Relaxed structures from a DFT study of CF3 adsorbed on bare Co(0001)

They can include metastable forms and reference structures, such as a clean host or a free molecule. Learned potentials proposed many of the starting structures, and made any amorphous part.

A slab (CCo64F3, net moment 115 μB), relaxed in r2SCAN+rVV10 with the first 32 atoms held:
68
Lattice="9.8533 0 0 -4.9267 8.5332 0 0 0 23" pbc="T T F"
Co 0 1.422 5
Co 2.463 1.422 5
Co 4.927 1.422 5
Co 7.39 1.422 5
Co -1.232 3.555 5
Co 1.232 3.555 5
Co 3.695 3.555 5
Co 6.158 3.555 5
Co -2.463 5.689 5
Co 0 5.689 5
Co 2.463 5.689 5
Co 4.927 5.689 5
Co -3.695 7.822 5
Co -1.232 7.822 5
Co 1.232 7.822 5
Co 3.695 7.822 5
Co 1.232 0.711 7.001
Co 3.695 0.711 7.001
Co 6.158 0.711 7.001
Co 8.622 0.711 7.001
Co 0 2.844 7.001
Co 2.463 2.844 7.001
Co 4.927 2.844 7.001
Co 7.39 2.844 7.001
Co -1.232 4.978 7.001
Co 1.232 4.978 7.001
Co 3.695 4.978 7.001
Co 6.158 4.978 7.001
Co -2.463 7.111 7.001
Co 0 7.111 7.001
Co 2.463 7.111 7.001
Co 4.927 7.111 7.001
Co -0.04 1.434 9.102
Co 2.414 1.441 9.073
Co 4.889 1.448 9.052
Co 7.359 1.442 9.066
Co -1.273 3.58 9.054
Co 1.194 3.577 9.052
Co 3.657 3.578 9.058
Co 6.121 3.576 9.062
Co -2.506 5.713 9.053
Co -0.04 5.713 9.058
Co 2.427 5.715 9.055
Co 4.886 5.714 9.053
Co -1.269 7.846 9.057
Co 1.191 7.845 9.059
Co -3.731 7.854 9.072
Co 3.653 7.857 9.07
Co 3.666 0.733 10.977
Co 6.129 0.732 10.977
Co -0.039 2.894 10.974
Co 2.435 2.872 10.978
Co 4.892 2.86 10.985
Co 7.354 2.863 10.982
Co -1.267 5.006 10.976
Co 1.2 5.002 10.978
Co 3.66 4.995 10.981
Co 6.125 4.997 10.983
Co -2.487 7.123 10.975
Co -0.034 7.132 10.983
Co 2.426 7.132 10.985
Co 4.888 7.115 10.963
Co 1.202 0.724 11.062
Co 8.584 0.73 11.086
C 9.006 0.761 12.995
F 0.567 0.738 13.235
F 8.603 1.864 13.674
F 3.63 8.244 13.719

A slab (CCo64F3, net moment 115 μB), relaxed in r2SCAN+rVV10 with the first 32 atoms held:
68
Lattice="9.8533 0 0 -4.9267 8.5332 0 0 0 23" pbc="T T F"
Co 0 1.422 5
Co 2.463 1.422 5
Co 4.927 1.422 5
Co 7.39 1.422 5
Co -1.232 3.555 5
Co 1.232 3.555 5
Co 3.695 3.555 5
Co 6.158 3.555 5
Co -2.463 5.689 5
Co 0 5.689 5
Co 2.463 5.689 5
Co 4.927 5.689 5
Co -3.695 7.822 5
Co -1.232 7.822 5
Co 1.232 7.822 5
Co 3.695 7.822 5
Co 1.232 0.711 7.001
Co 3.695 0.711 7.001
Co 6.158 0.711 7.001
Co 8.622 0.711 7.001
Co 0 2.844 7.001
Co 2.463 2.844 7.001
Co 4.927 2.844 7.001
Co 7.39 2.844 7.001
Co -1.232 4.978 7.001
Co 1.232 4.978 7.001
Co 3.695 4.978 7.001
Co 6.158 4.978 7.001
Co -2.463 7.111 7.001
Co 0 7.111 7.001
Co 2.463 7.111 7.001
Co 4.927 7.111 7.001
Co -0.04 1.435 9.102
Co 2.414 1.441 9.072
Co 4.889 1.448 9.052
Co 7.359 1.441 9.066
Co -1.273 3.579 9.054
Co 1.193 3.577 9.053
Co 3.657 3.578 9.058
Co 6.121 3.575 9.062
Co -2.507 5.712 9.053
Co -0.04 5.713 9.057
Co 2.427 5.714 9.055
Co 4.886 5.713 9.053
Co -1.269 7.846 9.057
Co 1.191 7.844 9.059
Co -3.731 7.854 9.072
Co 3.653 7.856 9.068
Co 3.666 0.732 10.977
Co 6.129 0.732 10.977
Co -0.039 2.894 10.976
Co 2.435 2.871 10.978
Co 4.891 2.86 10.985
Co 7.353 2.863 10.982
Co -1.267 5.006 10.975
Co 1.2 5.002 10.978
Co 3.66 4.995 10.982
Co 6.125 4.997 10.983
Co -2.486 7.122 10.975
Co -0.033 7.132 10.982
Co 2.427 7.132 10.985
Co 4.888 7.115 10.963
Co 1.202 0.723 11.062
Co 8.585 0.731 11.085
C 9.006 0.796 12.993
F 0.56 0.702 13.242
F 8.664 1.944 13.636
F 3.567 8.332 13.746

A slab (CCo64F3, net moment 103.5 μB), relaxed in rev-vdW-DF2 with the first 32 atoms held:
68
Lattice="9.8918 0 0 -4.9459 8.5665 0 0 0 23.0897" pbc="T T F"
Co 0 1.428 5.019
Co 2.473 1.428 5.019
Co 4.946 1.428 5.019
Co 7.419 1.428 5.019
Co -1.237 3.569 5.019
Co 1.237 3.569 5.019
Co 3.709 3.569 5.019
Co 6.182 3.569 5.019
Co -2.473 5.711 5.019
Co 0 5.711 5.019
Co 2.473 5.711 5.019
Co 4.946 5.711 5.019
Co -3.709 7.853 5.019
Co -1.237 7.853 5.019
Co 1.237 7.853 5.019
Co 3.709 7.853 5.019
Co 1.237 0.714 7.028
Co 3.709 0.714 7.028
Co 6.182 0.714 7.028
Co 8.656 0.714 7.028
Co 0 2.855 7.028
Co 2.473 2.855 7.028
Co 4.946 2.855 7.028
Co 7.419 2.855 7.028
Co -1.237 4.997 7.028
Co 1.237 4.997 7.028
Co 3.709 4.997 7.028
Co 6.182 4.997 7.028
Co -2.473 7.139 7.028
Co 0 7.139 7.028
Co 2.473 7.139 7.028
Co 4.946 7.139 7.028
Co -0.001 1.415 9.073
Co 2.48 1.421 9.072
Co 4.954 1.423 9.067
Co 7.439 1.417 9.074
Co -1.23 3.564 9.066
Co 1.246 3.565 9.067
Co 3.718 3.564 9.068
Co 6.194 3.562 9.074
Co -2.464 5.706 9.066
Co 0.009 5.705 9.067
Co 2.482 5.709 9.073
Co 4.955 5.704 9.066
Co -3.698 7.849 9.065
Co -1.227 7.847 9.067
Co 1.247 7.845 9.066
Co 3.718 7.86 9.073
Co 1.246 0.711 11.013
Co 3.716 0.709 11.012
Co 6.177 0.711 10.995
Co 0.013 2.86 10.995
Co 2.483 2.856 11.011
Co 4.947 2.853 11.012
Co 7.422 2.854 11.015
Co -1.23 4.997 11.007
Co 1.241 4.994 11.013
Co 3.717 4.988 11.011
Co 6.189 4.995 11.012
Co -2.463 7.133 11.008
Co 0.003 7.133 11.007
Co 2.479 7.132 11.014
Co 4.957 7.125 10.995
Co 8.661 0.71 11.1
C 8.651 0.718 13.053
F 0.017 0.666 13.623
F 8.064 1.843 13.607
F 3.022 8.224 13.618

A slab (CCo64F3, net moment 105.6 μB), relaxed in vdW-DF2 with the first 32 atoms held:
68
Lattice="10.2031 0 0 -5.1016 8.8362 0 0 0 23.8165" pbc="T T F"
Co 0 1.472 5.178
Co 2.55 1.472 5.178
Co 5.102 1.472 5.178
Co 7.652 1.472 5.178
Co -1.276 3.681 5.178
Co 1.276 3.681 5.178
Co 3.826 3.681 5.178
Co 6.377 3.681 5.178
Co -2.55 5.891 5.178
Co 0 5.891 5.178
Co 2.55 5.891 5.178
Co 5.102 5.891 5.178
Co -3.826 8.1 5.178
Co -1.276 8.1 5.178
Co 1.276 8.1 5.178
Co 3.826 8.1 5.178
Co 1.276 0.736 7.25
Co 3.826 0.736 7.25
Co 6.377 0.736 7.25
Co 8.928 0.736 7.25
Co 0 2.945 7.25
Co 2.55 2.945 7.25
Co 5.102 2.945 7.25
Co 7.652 2.945 7.25
Co -1.276 5.155 7.25
Co 1.276 5.155 7.25
Co 3.826 5.155 7.25
Co 6.377 5.155 7.25
Co -2.55 7.363 7.25
Co 0 7.363 7.25
Co 2.55 7.363 7.25
Co 5.102 7.363 7.25
Co -0.004 1.454 9.371
Co 2.561 1.465 9.357
Co 5.114 1.468 9.353
Co 7.681 1.457 9.372
Co -1.266 3.675 9.352
Co 1.288 3.675 9.352
Co 3.838 3.675 9.358
Co 6.39 3.672 9.359
Co -2.539 5.884 9.355
Co 0.012 5.883 9.355
Co 2.563 5.886 9.358
Co 5.113 5.882 9.351
Co -3.811 8.094 9.352
Co -1.263 8.093 9.355
Co 1.288 8.091 9.353
Co 3.838 8.112 9.371
Co 6.371 0.732 11.337
Co 0.017 2.952 11.336
Co 5.119 7.345 11.336
Co 1.295 0.731 11.353
Co 3.836 0.73 11.356
Co 2.563 2.944 11.355
Co 5.106 2.941 11.357
Co 7.655 2.948 11.353
Co 1.283 5.149 11.357
Co 3.837 5.144 11.355
Co -1.266 5.154 11.351
Co 6.386 5.15 11.356
Co -2.537 7.355 11.353
Co 0.005 7.356 11.352
Co 2.557 7.35 11.352
Co 8.936 0.732 11.501
C 8.941 0.732 13.501
F 0.02 0.68 14.075
F 8.348 1.867 14.079
F 3.156 8.486 14.081
